Relaxed structures: Pnnm RuSb2(101) on Ia-3 Sc2O3(100)

2 cells of RuSb2(101) on 1 of Sc2O3(100), with [11-1] along [001]; the film is strained by +3.9% and +2.9% in the plane and −1.3% along its normal. The learned potential PET-MAD placed the film on the substrate, for up to three pairs of terminations. DFT then relaxed up to 6 Å on each side of the interface, with the rest of the substrate held and the rest of the film rigid, and the same atoms of each slab alone.

The strained slab of Pnnm RuSb2(101) alone (32 Ru and 64 Sb atoms), relaxed in r2SCAN+rVV10:
96
Lattice="9.8413 0 0 0 9.8413 0 0 0 33.6" pbc="T T F"
Sb 5.732 0.89 6.69
Sb 7.223 4.316 6.688
Sb 0.811 5.81 6.691
Sb 2.303 9.239 6.687
Ru 3.359 1.812 7.209
Ru 8.146 1.944 7.211
Ru 8.279 6.731 7.21
Ru 3.225 6.867 7.211
Sb 0.804 2.869 7.395
Sb 4.283 4.312 7.395
Sb 5.725 7.79 7.395
Sb 9.204 9.23 7.394
Sb 3.401 0.55 9.41
Sb 6.886 1.99 9.414
Sb 8.321 5.469 9.411
Sb 1.965 6.911 9.414
Ru 9.409 3.043 9.843
Ru 4.456 3.076 9.842
Ru 4.489 7.964 9.842
Ru 9.377 7.995 9.842
Sb 0.553 0.569 10.304
Sb 1.984 4.062 10.303
Sb 5.474 5.491 10.305
Sb 6.904 8.983 10.303
Sb 4.498 1.699 12.129
Sb 8.041 3.094 12.137
Sb 9.419 6.619 12.129
Sb 3.121 8.014 12.137
Ru 0.65 4.157 12.625
Ru 5.57 4.156 12.624
Ru 0.649 9.076 12.624
Ru 5.571 9.078 12.625
Sb 8.017 0.302 13.116
Sb 1.722 1.686 13.112
Sb 3.096 5.223 13.116
Sb 6.643 6.607 13.112
Sb 5.6 2.801 14.912
Sb 9.143 4.195 14.921
Sb 0.68 7.721 14.912
Sb 4.222 9.116 14.921
Ru 1.751 0.337 15.408
Ru 6.672 0.338 15.409
Ru 1.752 5.259 15.409
Ru 6.671 5.257 15.408
Sb 9.118 1.404 15.9
Sb 2.824 2.788 15.896
Sb 4.198 6.324 15.9
Sb 7.745 7.709 15.896
Sb 5.324 0.377 17.705
Sb 6.702 3.902 17.696
Sb 0.404 5.297 17.705
Sb 1.781 8.823 17.696
Ru 2.852 1.438 18.192
Ru 7.774 1.44 18.192
Ru 2.853 6.361 18.192
Ru 7.773 6.359 18.192
Sb 0.379 2.505 18.684
Sb 3.926 3.89 18.679
Sb 5.299 7.426 18.684
Sb 8.847 8.81 18.679
Sb 2.883 0.084 20.48
Sb 6.426 1.478 20.488
Sb 7.804 5.004 20.48
Sb 1.505 6.399 20.488
Ru 3.954 2.54 20.975
Ru 8.876 2.542 20.976
Ru 3.955 7.462 20.976
Ru 8.875 7.461 20.975
Sb 0.107 0.071 21.463
Sb 1.481 3.607 21.467
Sb 5.028 4.991 21.463
Sb 6.401 8.528 21.467
Sb 4.041 1.217 23.293
Sb 7.554 2.624 23.299
Sb 8.962 6.138 23.293
Sb 2.633 7.545 23.299
Ru 5.081 3.635 23.748
Ru 0.16 8.555 23.748
Ru 0.13 3.666 23.75
Ru 5.05 8.586 23.75
Sb 1.212 1.22 24.174
Sb 2.636 4.714 24.175
Sb 6.133 6.141 24.174
Sb 7.557 9.635 24.175
Sb 5.191 2.351 26.206
Sb 8.694 3.773 26.213
Sb 0.271 7.272 26.206
Sb 3.773 8.694 26.213
Ru 1.37 4.724 26.388
Ru 6.141 4.865 26.384
Ru 6.291 9.645 26.388
Ru 1.22 9.786 26.384
Sb 8.666 0.872 26.909
Sb 2.292 2.325 26.903
Sb 3.745 5.793 26.909
Sb 7.212 7.246 26.903

The interface (96 O, 32 Ru, 64 Sb and 64 Sc atoms), relaxed in r2SCAN+rVV10:
256
Lattice="9.8413 0 0 0 9.8413 0 0 0 56" pbc="T T F"
O 6.272 3.726 6.52
O 8.486 6.121 6.519
Sc 7.379 4.925 7.636
Sc 5.436 2.523 7.678
Sc 9.33 7.316 7.683
Sc 2.461 0.001 8.088
O 3.631 1.706 8.367
O 1.294 8.139 8.365
O 6.395 1.089 8.668
O 8.736 3.509 8.674
O 6.023 6.335 8.673
O 8.369 8.752 8.669
O 1.22 0.989 9.174
O 6.046 3.674 9.191
O 8.712 6.167 9.19
O 3.703 8.853 9.175
Sc 7.507 2.391 9.841
Sc 7.256 7.45 9.842
Sc 5.036 0.363 9.946
Sc 9.727 9.479 9.948
Sc 2.496 2.328 10.04
Sc 2.428 7.515 10.042
Sc 9.573 4.614 10.061
Sc 5.191 5.227 10.062
O 8.817 1.152 10.925
O 3.816 3.744 10.867
O 1.106 6.099 10.866
O 5.946 8.691 10.926
O 3.425 1.072 11.248
O 1.144 3.413 11.176
O 3.778 6.429 11.177
O 1.496 8.77 11.248
O 8.262 3.804 11.328
O 6.502 6.04 11.327
O 6.117 1.499 11.376
O 8.647 8.345 11.375
Sc 2.46 4.919 11.993
Sc 7.38 0 12.079
Sc 9.483 2.446 12.41
Sc 4.604 2.463 12.404
Sc 0.318 7.379 12.404
Sc 5.28 7.397 12.409
Sc 2.46 0 12.779
Sc 7.38 4.921 12.811
O 1.17 1.522 13.469
O 6.091 3.399 13.469
O 8.671 6.442 13.469
O 3.75 8.32 13.469
O 8.32 1.066 13.574
O 3.399 3.855 13.574
O 1.522 5.987 13.574
O 6.442 8.775 13.574
O 3.855 1.17 13.925
O 8.775 3.75 13.925
O 5.987 6.091 13.925
O 1.066 8.671 13.925
Sc 0 0.351 14.864
Sc 2.46 2.46 14.864
Sc 7.381 2.46 14.864
Sc 4.921 4.57 14.864
Sc 0 5.272 14.864
Sc 2.46 7.381 14.864
Sc 7.381 7.381 14.864
Sc 4.921 9.49 14.864
O 5.987 1.17 15.803
O 1.066 3.75 15.803
O 3.855 6.091 15.803
O 8.775 8.671 15.803
O 1.522 1.066 16.154
O 6.442 3.855 16.154
O 8.32 5.987 16.154
O 3.399 8.775 16.154
O 8.671 1.522 16.258
O 3.75 3.399 16.258
O 1.17 6.442 16.258
O 6.091 8.32 16.258
Sc 7.381 0 16.973
Sc 2.46 4.921 16.973
Sc 0.351 2.46 17.324
Sc 5.272 2.46 17.324
Sc 4.57 7.381 17.324
Sc 9.49 7.381 17.324
Sc 2.46 0 17.675
Sc 7.381 4.921 17.675
O 3.75 1.522 18.39
O 8.671 3.399 18.39
O 6.091 6.442 18.39
O 1.17 8.32 18.39
O 6.442 1.066 18.494
O 1.522 3.855 18.494
O 3.399 5.987 18.494
O 8.32 8.775 18.494
O 1.066 1.17 18.846
O 5.987 3.75 18.846
O 8.775 6.091 18.846
O 3.855 8.671 18.846
Sc 4.921 0.351 19.784
Sc 2.46 2.46 19.784
Sc 7.381 2.46 19.784
Sc 0 4.57 19.784
Sc 4.921 5.272 19.784
Sc 2.46 7.381 19.784
Sc 7.381 7.381 19.784
Sc 0 9.49 19.784
O 8.775 1.17 20.723
O 3.855 3.75 20.723
O 1.066 6.091 20.723
O 5.987 8.671 20.723
O 3.399 1.066 21.075
O 8.32 3.855 21.075
O 6.442 5.987 21.075
O 1.522 8.775 21.075
O 6.091 1.522 21.179
O 1.17 3.399 21.179
O 3.75 6.442 21.179
O 8.671 8.32 21.179
Sc 2.461 4.921 21.831
Sc 7.38 0 21.865
Sc 4.564 2.442 22.245
Sc 9.517 2.455 22.25
Sc 0.354 7.397 22.247
Sc 5.244 7.387 22.253
Sc 2.459 9.84 22.593
Sc 7.38 4.925 22.655
O 1.185 1.504 23.295
O 3.34 3.824 23.326
O 1.579 6.014 23.333
O 3.73 8.329 23.303
O 8.333 1.056 23.388
O 6.426 8.787 23.39
O 6.067 3.42 23.46
O 8.694 6.429 23.471
O 3.891 1.156 23.733
O 1.023 8.678 23.738
O 8.743 3.734 23.77
O 6.019 6.114 23.775
Sc 7.416 2.296 24.636
Sc 4.7 4.625 24.564
Sc 0.22 5.212 24.565
Sc 7.344 7.556 24.648
Sc 0.042 0.342 24.738
Sc 4.865 9.493 24.744
Sc 2.56 2.384 24.783
Sc 2.357 7.455 24.797
O 6.155 1.023 25.541
O 1.086 3.67 25.545
O 3.827 6.159 25.558
O 8.597 8.832 25.57
O 3.836 3.499 25.919
O 1.081 6.325 25.946
O 1.492 1.058 25.975
O 3.424 8.758 25.988
O 8.659 1.632 26.145
O 6.091 8.234 26.145
Sc 7.368 0.021 26.737
Sc 2.466 4.906 26.725
Sc 0.535 2.355 27.055
Sc 4.403 7.465 27.055
O 1.848 3.502 28.001
O 3.105 6.307 28.064
Sb 4.931 1.546 29.079
Sb 6.416 4.927 29.093
Sb 1.559 9.796 29.184
Sb 9.809 6.4 29.269
Ru 2.521 2.528 29.664
Ru 7.304 2.498 29.677
Ru 7.441 7.302 29.677
Ru 2.506 7.419 29.692
Sb 8.416 9.801 29.909
Sb 4.956 8.477 30.014
Sb 9.748 3.491 30.055
Sb 3.626 4.891 30.141
Sb 2.527 1.103 31.914
Sb 6.045 2.501 31.923
Sb 7.431 6.021 31.928
Sb 1.123 7.431 31.941
Ru 3.588 3.543 32.425
Ru 8.518 3.572 32.411
Ru 3.609 8.501 32.367
Ru 8.517 8.512 32.375
Sb 9.553 1.095 32.852
Sb 1.123 4.593 32.877
Sb 4.633 6.028 32.883
Sb 6.06 9.537 32.875
Sb 3.638 2.227 34.681
Sb 7.181 3.622 34.69
Sb 8.559 7.148 34.681
Sb 2.26 8.543 34.69
Ru 4.709 4.684 35.177
Ru 9.631 4.686 35.178
Ru 4.71 9.606 35.178
Ru 9.63 9.605 35.177
Sb 7.156 0.83 35.669
Sb 0.862 2.215 35.665
Sb 2.236 5.751 35.669
Sb 5.783 7.135 35.665
Sb 4.74 3.329 37.465
Sb 8.283 4.724 37.474
Sb 9.661 8.25 37.465
Sb 3.362 9.645 37.474
Ru 0.89 0.865 37.961
Ru 5.812 0.867 37.962
Ru 0.891 5.787 37.962
Ru 5.811 5.786 37.961
Sb 1.964 3.316 38.448
Sb 6.885 8.237 38.448
Sb 8.258 1.932 38.453
Sb 3.337 6.853 38.453
Sb 5.842 4.431 40.249
Sb 0.921 9.352 40.249
Sb 4.464 0.905 40.257
Sb 9.384 5.826 40.257
Ru 1.992 1.967 40.744
Ru 6.914 1.969 40.745
Ru 1.993 6.889 40.745
Ru 6.913 6.888 40.744
Sb 9.36 3.034 41.236
Sb 3.066 4.418 41.232
Sb 4.439 7.955 41.236
Sb 7.986 9.339 41.232
Sb 2.023 0.612 43.032
Sb 5.566 2.007 43.041
Sb 6.943 5.533 43.032
Sb 0.645 6.928 43.041
Ru 3.094 3.069 43.528
Ru 8.016 3.07 43.529
Ru 3.095 7.991 43.529
Ru 8.014 7.99 43.528
Sb 9.088 0.599 44.016
Sb 0.62 4.136 44.02
Sb 4.167 5.52 44.016
Sb 5.541 9.056 44.02
Sb 3.181 1.745 45.846
Sb 8.102 6.666 45.846
Sb 6.693 3.153 45.852
Sb 1.773 8.074 45.852
Ru 4.22 4.163 46.3
Ru 9.111 4.194 46.303
Ru 4.19 9.115 46.303
Ru 9.141 9.084 46.3
Sb 6.696 0.322 46.728
Sb 0.352 1.748 46.727
Sb 1.776 5.243 46.728
Sb 5.272 6.669 46.727
Sb 4.331 2.88 48.758
Sb 7.834 4.301 48.766
Sb 9.252 7.8 48.758
Sb 2.913 9.222 48.766
Ru 5.43 0.332 48.941
Ru 0.36 0.473 48.937
Ru 0.51 5.252 48.941
Ru 5.28 5.394 48.937
Sb 7.806 1.401 49.461
Sb 1.431 2.853 49.456
Sb 2.885 6.322 49.461
Sb 6.352 7.774 49.456
